Relaxed structures: Pbam Ca2SnO4(010) on Fm-3m CaF2(111)

2 cells of Ca2SnO4(010) on 3 of CaF2(111), with [101] along [1-21]; the film is strained by +1.7% and +0.1% in the plane and −0.8% along its normal. The learned potential PET-MAD placed the film on the substrate, for up to three pairs of terminations. DFT then relaxed up to 6 Å on each side of the interface, with the rest of the substrate held and the rest of the film rigid, and the same atoms of each slab alone.

The interface (34 Ca, 36 F, 32 O and 8 Sn atoms), relaxed in r2SCAN+rVV10:
110
Lattice="0 6.6465 0 -5.7561 -3.3233 0 0 0 50.4" pbc="T T F"
F -5.752 -3.321 6.743
F -3.833 0.002 6.743
F -1.914 3.325 6.743
Ca -5.754 1.106 7.552
Ca -1.917 1.106 7.552
Ca -3.835 4.429 7.552
F -5.752 -1.108 8.342
F -3.833 2.216 8.342
F -1.914 5.539 8.342
F -1.918 1.107 9.884
F -3.837 4.431 9.884
F 0 4.43 9.884
Ca -1.922 -1.108 10.668
Ca -3.841 2.215 10.668
Ca -0.004 2.215 10.668
F -3.837 -0.002 11.457
F -1.919 3.322 11.457
F 0 6.645 11.457
F -1.919 -1.108 13.028
F -3.837 2.216 13.028
F 0 2.215 13.028
Ca -3.837 0 13.811
Ca 0 0 13.811
Ca -1.919 3.323 13.811
F -3.837 -2.216 14.595
F -1.919 1.108 14.595
F 0 4.431 14.595
F -3.837 0 16.161
F 0 0 16.161
F -1.919 3.323 16.161
Ca -3.837 -2.216 16.945
Ca -1.919 1.108 16.945
Ca 0 4.431 16.945
F -1.919 -1.108 17.728
F -3.837 2.216 17.728
F 0 2.215 17.728
F -3.854 -2.202 19.276
F -5.737 1.105 19.305
F -1.922 1.099 19.291
Ca -3.821 2.246 20.073
Ca -0.046 2.225 20.066
Ca -1.89 5.499 20.078
F -5.746 -3.309 20.849
F -3.784 -0.032 20.828
F -1.983 3.347 20.848
F -0.121 2.294 22.353
F -3.916 2.15 22.474
F -1.701 5.47 22.565
Ca -3.811 0.006 23.039
Ca -5.678 -3.251 23.183
Ca -1.886 3.369 23.621
F -3.865 -2.099 23.656
F -1.982 1.043 24.122
F -5.426 -0.041 24.647
O -5.214 2.797 25.561
O -2.225 4.287 25.762
Ca -4.464 -1.762 25.895
Ca -1.603 -0.127 26.033
Ca -0.183 4.162 26.797
O -3.689 0.267 26.94
O -0.85 1.903 26.954
Ca -3.114 2.556 27.028
O -4.11 4.264 28.305
O -1.218 5.92 28.317
Sn -3.327 -0.411 28.817
Sn -0.446 1.257 28.816
O -5.387 -0.147 29.282
O -2.53 1.526 29.285
Ca -3.523 3.256 30.544
Ca -0.639 4.91 30.503
O -2.917 -1.115 30.656
O -0.042 0.551 30.656
O -4.359 1.384 31.711
O -1.481 3.046 31.711
Ca -4.96 -0.898 31.83
Ca -2.082 0.763 31.83
O -3.961 4.006 33.105
O -1.083 5.667 33.105
Sn -4.75 2.05 33.578
Sn -1.872 3.711 33.578
O -5.54 0.095 34.052
O -2.662 1.756 34.052
Ca -4.541 -1.65 35.325
Ca -1.663 0.012 35.325
O -5.14 2.715 35.445
O -2.262 4.377 35.445
O -3.701 0.222 36.51
O -0.823 1.884 36.51
Ca -3.102 2.505 36.63
Ca -0.224 4.166 36.63
O -4.099 4.248 37.903
O -1.221 5.909 37.903
Sn -3.311 -0.445 38.377
Sn -0.433 1.217 38.377
O -5.399 -0.151 38.819
O -2.521 1.511 38.819
Ca -3.518 3.24 40.054
Ca -0.64 4.901 40.054
O -2.92 -1.122 40.243
O -0.042 0.539 40.243
O -4.352 1.358 41.23
O -1.474 3.019 41.23
Ca -4.96 -0.913 41.486
Ca -2.082 0.749 41.486
O -3.972 4.025 42.668
O -1.094 5.686 42.668
Sn -4.772 2.084 43.045
Sn -1.894 3.745 43.045
O -5.655 0.288 43.65
O -2.776 1.95 43.65

The strained slab of Pbam Ca2SnO4(010) alone (16 Ca, 32 O and 8 Sn atoms), relaxed in r2SCAN+rVV10:
56
Lattice="0 6.6465 0 -5.7561 -3.3233 0 0 0 30.72" pbc="T T F"
Ca -4.403 -1.866 6.52
Ca -1.525 -0.205 6.52
O -5.112 2.686 6.507
O -2.235 4.347 6.507
O -3.677 0.2 7.452
O -0.799 1.861 7.452
Ca -3.088 2.503 7.611
Ca -0.21 4.165 7.611
O -4.106 4.265 8.915
O -1.228 5.927 8.915
Sn -3.315 -0.427 9.358
Sn -0.437 1.235 9.358
O -5.403 -0.134 9.82
O -2.525 1.528 9.82
Ca -3.528 3.264 11.102
Ca -0.65 4.926 11.102
O -2.928 -1.097 11.223
O -0.05 0.565 11.223
O -4.365 1.393 12.272
O -1.487 3.055 12.272
Ca -4.965 -0.89 12.391
Ca -2.087 0.772 12.391
O -3.967 4.014 13.666
O -1.089 5.676 13.666
Sn -4.756 2.058 14.139
Sn -1.878 3.72 14.139
O -5.545 0.103 14.613
O -2.667 1.765 14.613
Ca -4.547 -1.641 15.887
Ca -1.669 0.021 15.887
O -5.146 2.724 16.006
O -2.268 4.386 16.006
O -3.706 0.231 17.072
O -0.828 1.893 17.072
Ca -3.108 2.514 17.191
Ca -0.23 4.175 17.191
O -4.104 4.256 18.464
O -1.226 5.918 18.464
Sn -3.317 -0.436 18.938
Sn -0.439 1.226 18.938
O -5.405 -0.142 19.38
O -2.527 1.52 19.38
Ca -3.524 3.248 20.615
Ca -0.646 4.91 20.615
O -2.926 -1.114 20.804
O -0.048 0.548 20.804
O -4.357 1.366 21.791
O -1.48 3.028 21.791
Ca -4.965 -0.904 22.047
Ca -2.087 0.758 22.047
O -3.978 4.034 23.229
O -1.099 5.695 23.229
Sn -4.778 2.093 23.607
Sn -1.9 3.754 23.607
O -5.66 0.297 24.212
O -2.782 1.959 24.212

The interface (34 Ca, 36 F, 32 O and 8 Sn atoms), relaxed in r2SCAN+rVV10:
110
Lattice="0 6.6465 0 -5.7561 -3.3233 0 0 0 50.4" pbc="T T F"
F -5.752 -3.321 6.905
F -3.833 0.002 6.905
F -1.914 3.325 6.905
Ca -5.754 1.106 7.714
Ca -1.917 1.106 7.714
Ca -3.835 4.429 7.714
F -5.752 -1.108 8.504
F -3.833 2.216 8.504
F -1.914 5.539 8.504
F -1.918 1.107 10.046
F -3.837 4.431 10.046
F 0 4.43 10.046
Ca -1.922 -1.108 10.83
Ca -3.841 2.215 10.83
Ca -0.004 2.215 10.83
F -3.837 -0.002 11.619
F -1.919 3.322 11.619
F 0 6.645 11.619
F -1.919 -1.108 13.19
F -3.837 2.216 13.19
F 0 2.215 13.19
Ca -3.837 0 13.973
Ca 0 0 13.973
Ca -1.919 3.323 13.973
F -3.837 -2.216 14.757
F -1.919 1.108 14.757
F 0 4.431 14.757
F -3.837 0 16.323
F 0 0 16.323
F -1.919 3.323 16.323
Ca -3.837 -2.216 17.107
Ca -1.919 1.108 17.107
Ca 0 4.431 17.107
F -1.919 -1.108 17.89
F -3.837 2.216 17.89
F 0 2.215 17.89
F -1.914 1.131 19.432
F -3.821 4.397 19.457
F -0.021 4.445 19.471
Ca -5.721 -1.086 20.217
Ca -1.932 -1.09 20.226
Ca -3.853 2.183 20.261
F -3.802 -0.029 20.957
F -0.049 0.092 21.012
F -1.909 3.265 21.069
F -4.157 2.044 22.542
F -1.956 5.493 22.575
F -5.544 -0.976 22.691
Ca -0.042 0.118 23.315
Ca -1.754 3.344 23.312
Ca -3.709 0.016 23.562
F -1.942 1.235 23.717
F -3.695 3.933 24.224
F -0.334 4.753 24.515
O -0.162 0.87 25.697
O -3.047 -0.657 25.765
Sn -3.916 4.091 26.333
Sn -1.002 5.699 26.345
O -1.874 3.812 26.708
O -4.694 2.198 26.835
Ca -3.711 0.451 27.936
Ca -0.858 2.103 27.915
O -4.342 -1.803 28.139
O -1.443 -0.183 28.148
O -2.871 2.318 29.161
O -0.016 3.97 29.153
Ca -5.156 2.936 29.314
Ca -2.289 4.602 29.338
O -3.281 -0.318 30.57
O -0.4 1.34 30.572
Sn -5.369 -0.027 31.021
Sn -2.491 1.634 31.021
O -4.58 1.93 31.495
O -1.702 3.591 31.495
Ca -5.577 -2.973 32.769
Ca -2.699 -1.312 32.769
O -4.978 -0.692 32.888
O -2.1 0.97 32.888
O -3.539 3.463 33.954
O -0.661 5.125 33.954
Ca -4.139 1.181 34.073
Ca -1.261 2.842 34.073
O -3.141 -0.562 35.348
O -0.263 1.1 35.348
Sn -3.93 4.129 35.821
Sn -1.052 5.79 35.821
O -4.719 2.174 36.295
O -1.841 3.835 36.295
Ca -3.721 0.429 37.568
Ca -0.843 2.091 37.568
O -4.32 -1.852 37.688
O -1.442 -0.191 37.688
O -2.881 2.301 38.753
O -0.003 3.963 38.753
Ca -5.16 2.922 38.873
Ca -2.282 4.584 38.873
O -3.282 -0.321 40.14
O -0.404 1.34 40.14
Sn -5.371 -0.03 40.616
Sn -2.493 1.631 40.616
O -4.579 1.923 41.051
O -1.701 3.585 41.051
Ca -5.595 -2.965 42.358
Ca -2.717 -1.303 42.358
O -5.008 -0.662 42.515
O -2.13 1 42.515
Ca -4.281 1.403 43.467
Ca -1.403 3.065 43.467
O -3.572 3.497 43.462
O -0.694 5.158 43.462

The strained slab of Pbam Ca2SnO4(010) alone (16 Ca, 32 O and 8 Sn atoms), relaxed in r2SCAN+rVV10:
56
Lattice="0 6.6465 0 -5.7561 -3.3233 0 0 0 30.72" pbc="T T F"
O -3.029 -0.754 6.514
O -0.151 0.907 6.514
Sn -3.91 4.095 7.099
Sn -1.032 5.756 7.098
O -4.711 2.159 7.497
O -1.833 3.82 7.497
Ca -3.722 0.445 8.669
Ca -0.844 2.106 8.669
O -4.328 -1.828 8.914
O -1.45 -0.167 8.914
O -2.882 2.313 9.906
O -0.004 3.974 9.906
Ca -5.161 2.938 10.086
Ca -2.283 4.599 10.086
O -3.28 -0.319 11.328
O -0.402 1.342 11.328
Sn -5.37 -0.027 11.773
Sn -2.492 1.635 11.773
O -4.58 1.93 12.247
O -1.702 3.592 12.247
Ca -5.578 -2.973 13.52
Ca -2.7 -1.311 13.52
O -4.978 -0.692 13.64
O -2.1 0.97 13.64
O -3.539 3.464 14.706
O -0.661 5.125 14.706
Ca -4.14 1.181 14.825
Ca -1.262 2.843 14.825
O -3.142 -0.561 16.099
O -0.264 1.1 16.099
Sn -3.931 4.129 16.573
Sn -1.053 5.791 16.573
O -4.72 2.174 17.047
O -1.842 3.836 17.047
Ca -3.721 0.43 18.32
Ca -0.843 2.091 18.32
O -4.32 -1.852 18.44
O -1.442 -0.19 18.44
O -2.881 2.302 19.505
O -0.003 3.964 19.505
Ca -5.16 2.923 19.624
Ca -2.282 4.584 19.624
O -3.283 -0.321 20.892
O -0.405 1.341 20.892
Sn -5.372 -0.03 21.367
Sn -2.494 1.632 21.367
O -4.579 1.924 21.803
O -1.701 3.586 21.803
Ca -5.596 -2.964 23.11
Ca -2.718 -1.303 23.11
O -5.008 -0.661 23.267
O -2.13 1 23.267
Ca -4.282 1.404 24.218
Ca -1.403 3.065 24.218
O -3.572 3.497 24.214
O -0.694 5.159 24.214

The interface (34 Ca, 36 F, 32 O and 8 Sn atoms), relaxed in r2SCAN+rVV10:
110
Lattice="0 6.6465 0 -5.7561 -3.3233 0 0 0 50.4" pbc="T T F"
F -5.752 -3.321 6.633
F -3.833 0.002 6.633
F -1.914 3.325 6.633
Ca -5.754 1.106 7.442
Ca -1.917 1.106 7.442
Ca -3.835 4.429 7.442
F -5.752 -1.108 8.233
F -3.833 2.216 8.233
F -1.914 5.539 8.233
F -1.918 1.107 9.775
F -3.837 4.431 9.775
F 0 4.43 9.775
Ca -1.922 -1.108 10.559
Ca -3.841 2.215 10.559
Ca -0.004 2.215 10.559
F -3.837 -0.002 11.348
F -1.919 3.322 11.348
F 0 6.645 11.348
F -1.919 -1.108 12.919
F -3.837 2.216 12.919
F 0 2.215 12.919
Ca -3.837 0 13.702
Ca 0 0 13.702
Ca -1.919 3.323 13.702
F -3.837 -2.216 14.485
F -1.919 1.108 14.485
F 0 4.431 14.485
F -3.837 0 16.052
F 0 0 16.052
F -1.919 3.323 16.052
Ca -3.837 -2.216 16.835
Ca -1.919 1.108 16.835
Ca 0 4.431 16.835
F -1.919 -1.108 17.619
F -3.837 2.216 17.619
F 0 2.215 17.619
F -3.859 -2.195 19.194
F -5.74 1.12 19.17
F -1.914 1.075 19.186
Ca -3.791 2.232 19.949
Ca -0.026 2.241 19.966
Ca -1.937 5.497 19.979
F -5.747 3.285 20.729
F -1.901 3.308 20.687
F -3.87 0.058 20.768
F -0.037 2.185 22.338
F -2.063 5.443 22.311
F -3.689 2.324 22.398
Ca -5.711 3.279 22.939
Ca -3.876 0.084 23.045
Ca -1.871 3.307 23.474
F -0.009 4.507 23.642
F -1.812 0.827 23.892
F -4.037 -2.023 24.157
O -1.319 2.745 25.764
O -4.079 0.863 25.86
Ca -4.906 -1.123 26.092
Ca -1.965 0.621 26.117
O -3.886 3.795 27.19
O -0.958 5.492 27.151
Sn -4.629 1.812 27.574
Sn -1.775 3.534 27.576
O -5.466 -0.116 28.148
O -2.532 1.584 28.154
Ca -4.424 -1.873 29.411
Ca -1.532 -0.202 29.415
O -5.022 2.49 29.456
O -2.153 4.193 29.455
O -3.585 0.015 30.551
O -0.708 1.675 30.556
Ca -2.982 2.296 30.638
Ca -0.106 3.954 30.642
O -3.983 4.028 31.935
O -1.105 5.69 31.935
Sn -3.196 -0.664 32.409
Sn -0.318 0.998 32.409
O -5.284 -0.369 32.883
O -2.406 1.293 32.883
Ca -3.404 3.037 34.156
Ca -0.526 4.698 34.156
O -5.682 -2.99 34.276
O -2.804 -1.329 34.276
O -4.243 1.165 35.341
O -1.365 2.826 35.341
Ca -4.844 -1.118 35.46
Ca -1.966 0.544 35.46
O -3.846 3.786 36.735
O -0.968 5.448 36.735
Sn -4.635 1.83 37.208
Sn -1.757 3.492 37.208
O -5.424 -0.125 37.682
O -2.546 1.537 37.682
Ca -4.425 -1.869 38.956
Ca -1.547 -0.207 38.956
O -5.028 2.503 39.059
O -2.15 4.165 39.059
O -3.592 0.015 40.148
O -0.714 1.677 40.148
Ca -2.979 2.28 40.205
Ca -0.101 3.942 40.205
O -4.001 4.049 41.436
O -1.123 5.71 41.436
Sn -3.201 -0.662 42.022
Sn -0.323 1 42.022
O -5.303 -0.339 42.454
O -2.425 1.323 42.454
Ca -3.448 3.087 43.5
Ca -0.57 4.748 43.5
O -5.555 3.411 43.74
O -2.677 5.073 43.74

The strained slab of Pbam Ca2SnO4(010) alone (16 Ca, 32 O and 8 Sn atoms), relaxed in r2SCAN+rVV10:
56
Lattice="0 6.6465 0 -5.7561 -3.3233 0 0 0 32" pbc="T T F"
O -4.112 0.92 7.058
O -1.234 2.582 7.058
Ca -4.884 -1.065 7.306
Ca -2.006 0.597 7.306
O -3.861 3.81 8.343
O -0.983 5.471 8.343
Sn -4.638 1.832 8.773
Sn -1.76 3.494 8.773
O -5.438 -0.106 9.362
O -2.559 1.556 9.362
Ca -4.419 -1.871 10.608
Ca -1.541 -0.209 10.608
O -5.029 2.51 10.647
O -2.151 4.172 10.647
O -3.586 0.01 11.75
O -0.708 1.672 11.75
Ca -2.984 2.29 11.835
Ca -0.106 3.951 11.835
O -3.983 4.024 13.129
O -1.105 5.685 13.129
Sn -3.196 -0.669 13.603
Sn -0.318 0.993 13.603
O -5.284 -0.373 14.078
O -2.406 1.288 14.078
Ca -3.404 3.032 15.351
Ca -0.526 4.694 15.351
O -5.682 -2.995 15.47
O -2.804 -1.333 15.47
O -4.244 1.16 16.536
O -1.365 2.822 16.536
Ca -4.844 -1.122 16.655
Ca -1.966 0.539 16.655
O -3.846 3.781 17.93
O -0.968 5.443 17.93
Sn -4.635 1.826 18.403
Sn -1.757 3.487 18.403
O -5.424 -0.129 18.877
O -2.546 1.532 18.877
Ca -4.425 -1.874 20.15
Ca -1.547 -0.212 20.15
O -5.028 2.499 20.254
O -2.15 4.16 20.254
O -3.592 0.011 21.343
O -0.714 1.673 21.343
Ca -2.979 2.276 21.4
Ca -0.102 3.938 21.4
O -4.001 4.044 22.631
O -1.123 5.706 22.631
Sn -3.201 -0.666 23.217
Sn -0.323 0.995 23.217
O -5.303 -0.344 23.648
O -2.425 1.318 23.648
Ca -3.448 3.082 24.695
Ca -0.57 4.744 24.695
O -5.556 3.407 24.935
O -2.678 5.068 24.935
